Relaxed structures: Fm-3m CaSe(100) on I4/mmm Ca2ZnN2(001)

4 cells of CaSe(100) on 5 of Ca2ZnN2(001), with [01-1] along [2-10]; the film is strained by −4.8% and −4.8% in the plane and +1.4% along its normal. The learned potential PET-MAD placed the film on the substrate, for up to three pairs of terminations. DFT then relaxed up to 6 Å on each side of the interface, with the rest of the substrate held and the rest of the film rigid, and the same atoms of each slab alone.

The interface (68 Ca, 40 N, 28 Se and 20 Zn atoms), relaxed in r2SCAN+rVV10:
156
Lattice="3.5633 7.1265 0 -7.1265 3.5633 0 0 0 57.6" pbc="T T F"
Ca 0.001 0.002 6.748
Ca -3.562 3.565 6.748
Ca 0.001 3.565 6.748
Ca -3.562 7.128 6.748
Ca 0.001 7.128 6.748
N -1.784 1.784 6.99
N -5.347 5.347 6.99
N -1.784 5.347 6.99
N 1.78 5.347 6.99
N -1.784 8.911 6.99
Zn -1.78 1.784 8.817
Zn -5.344 5.347 8.817
Zn -1.78 5.347 8.817
Zn 1.783 5.347 8.817
Zn -1.78 8.91 8.817
N -1.779 1.78 10.636
N -5.343 5.343 10.636
N -1.779 5.343 10.636
N 1.784 5.343 10.636
N -1.779 8.906 10.636
Ca 0 -0.001 10.839
Ca -3.563 3.562 10.839
Ca 0 3.562 10.839
Ca -3.563 7.126 10.839
Ca 0 7.126 10.839
Ca -1.782 1.782 13.006
Ca -5.345 5.345 13.006
Ca -1.782 5.345 13.006
Ca 1.782 5.345 13.006
Ca -1.782 8.908 13.006
N 0 0 13.218
N -3.563 3.563 13.218
N 0 3.563 13.218
N -3.563 7.127 13.218
N 0 7.127 13.218
Zn 0 0 15.045
Zn -3.563 3.563 15.045
Zn 0 3.563 15.045
Zn -3.563 7.127 15.045
Zn 0 7.127 15.045
N 0 0 16.871
N -3.563 3.563 16.871
N 0 3.563 16.871
N -3.563 7.127 16.871
N 0 7.127 16.871
Ca -1.782 1.782 17.084
Ca -5.345 5.345 17.084
Ca -1.782 5.345 17.084
Ca 1.782 5.345 17.084
Ca -1.782 8.908 17.084
Ca 0 0 19.271
Ca -3.563 3.563 19.271
Ca 0 3.563 19.271
Ca -3.563 7.127 19.271
Ca 0 7.127 19.271
N -1.782 1.782 19.483
N -5.345 5.345 19.483
N -1.782 5.345 19.483
N 1.782 5.345 19.483
N -1.782 8.908 19.483
Zn -1.782 1.782 21.31
Zn -5.345 5.345 21.31
Zn -1.782 5.345 21.31
Zn 1.782 5.345 21.31
Zn -1.782 8.908 21.31
N -1.782 1.782 23.136
N -5.345 5.345 23.136
N -1.782 5.345 23.136
N 1.782 5.345 23.136
N -1.782 8.908 23.136
Ca 0 0 23.349
Ca -3.563 3.563 23.349
Ca 0 3.563 23.349
Ca -3.563 7.127 23.349
Ca 0 7.127 23.349
Ca -1.774 1.781 25.536
Ca -5.345 5.345 25.503
Ca -1.789 5.348 25.536
Ca 1.78 5.338 25.536
Ca -1.779 8.916 25.536
N -3.556 3.562 25.694
N -0.007 3.566 25.695
N -3.561 7.134 25.694
N -3.565 10.683 25.695
N 0.001 7.127 25.985
Zn -3.517 3.557 27.511
Zn -0.042 3.575 27.512
Zn -3.553 7.172 27.511
Zn -3.571 10.648 27.512
Zn 0.003 7.13 27.818
N -3.545 3.583 29.322
N -0.01 3.554 29.323
N -3.574 7.145 29.322
N -3.546 10.68 29.323
Ca -5.342 5.347 29.448
Ca -1.653 1.762 29.657
Ca 1.758 5.224 29.658
Ca -1.903 5.378 29.656
N 0.004 7.133 29.72
Ca -1.752 9.037 29.655
Ca 0.007 7.142 32.074
Se -0.893 0.94 32.721
Se -4.476 2.681 32.72
Se 0.93 4.482 32.723
Se -2.655 6.223 32.721
Ca -1.773 3.581 32.971
Ca -5.337 5.364 33.043
Ca -3.555 8.928 32.971
Ca -0.918 0.903 35.8
Ca -4.438 2.656 35.8
Se -1.773 3.583 35.849
Ca 0.892 4.51 35.8
Ca -2.628 6.263 35.8
Se 0.009 7.146 35.846
Se -3.555 8.928 35.849
Se -5.336 5.365 35.873
Se -0.882 0.91 38.83
Se -4.446 2.692 38.83
Ca -1.773 3.583 38.83
Se 0.899 4.474 38.83
Ca -5.336 5.365 38.83
Se -2.664 6.255 38.83
Ca 0.009 7.146 38.83
Ca -3.555 8.928 38.83
Ca -0.882 0.91 41.831
Ca -4.446 2.692 41.831
Se -1.773 3.583 41.831
Ca 0.899 4.474 41.831
Se -5.336 5.365 41.831
Ca -2.664 6.255 41.831
Se 0.009 7.146 41.831
Se -3.555 8.928 41.831
Se -0.882 0.91 44.833
Se -4.446 2.692 44.833
Ca -1.773 3.583 44.833
Se 0.899 4.474 44.833
Ca -5.336 5.365 44.833
Se -2.664 6.255 44.833
Ca 0.009 7.146 44.833
Ca -3.555 8.928 44.833
Ca -0.881 0.913 47.849
Ca -4.445 2.694 47.849
Se -1.773 3.585 47.807
Ca 0.9 4.476 47.849
Se -5.337 5.367 47.807
Ca -2.663 6.258 47.849
Se 0.008 7.148 47.807
Se -3.555 8.93 47.807
Ca -1.772 3.586 50.745
Ca -5.335 5.367 50.745
Ca 0.01 7.149 50.745
Ca -3.554 8.931 50.745
Se -0.881 0.913 50.882
Se -4.444 2.695 50.882
Se 0.901 4.477 50.882
Se -2.662 6.258 50.882

The strained slab of Fm-3m CaSe(100) alone (28 Ca and 28 Se atoms), relaxed in r2SCAN+rVV10:
56
Lattice="3.5633 7.1265 0 -7.1265 3.5633 0 0 0 32" pbc="T T F"
Se -0.879 0.919 6.953
Se -4.442 2.7 6.953
Se 0.903 4.482 6.953
Se -2.661 6.263 6.953
Ca -1.77 3.591 7.089
Ca -5.333 5.373 7.089
Ca 0.012 7.154 7.089
Ca -3.552 8.936 7.089
Ca -0.879 0.918 9.976
Ca -4.443 2.699 9.976
Se -1.771 3.591 10.023
Ca 0.902 4.481 9.976
Se -5.334 5.372 10.023
Ca -2.661 6.263 9.976
Se 0.011 7.154 10.023
Se -3.552 8.936 10.023
Se -0.878 0.917 12.995
Se -4.441 2.699 12.995
Ca -1.769 3.59 12.995
Se 0.904 4.48 12.995
Ca -5.332 5.371 12.995
Se -2.66 6.262 12.995
Ca 0.013 7.153 12.995
Ca -3.55 8.934 12.995
Ca -0.878 0.917 15.996
Ca -4.441 2.699 15.996
Se -1.769 3.59 15.996
Ca 0.904 4.48 15.996
Se -5.332 5.371 15.996
Ca -2.66 6.262 15.996
Se 0.013 7.153 15.996
Se -3.55 8.934 15.996
Se -0.878 0.917 18.998
Se -4.441 2.699 18.998
Ca -1.769 3.59 18.998
Se 0.904 4.48 18.998
Ca -5.332 5.371 18.998
Se -2.66 6.262 18.998
Ca 0.013 7.153 18.998
Ca -3.55 8.934 18.998
Ca -0.877 0.919 22.014
Ca -4.44 2.701 22.014
Se -1.769 3.592 21.972
Ca 0.905 4.482 22.014
Se -5.332 5.373 21.972
Ca -2.659 6.264 22.014
Se 0.013 7.155 21.972
Se -3.551 8.937 21.972
Ca -1.768 3.592 24.909
Ca -5.331 5.374 24.909
Ca 0.014 7.155 24.909
Ca -3.549 8.937 24.909
Se -0.876 0.92 25.047
Se -4.44 2.701 25.047
Se 0.905 4.483 25.047
Se -2.658 6.265 25.047
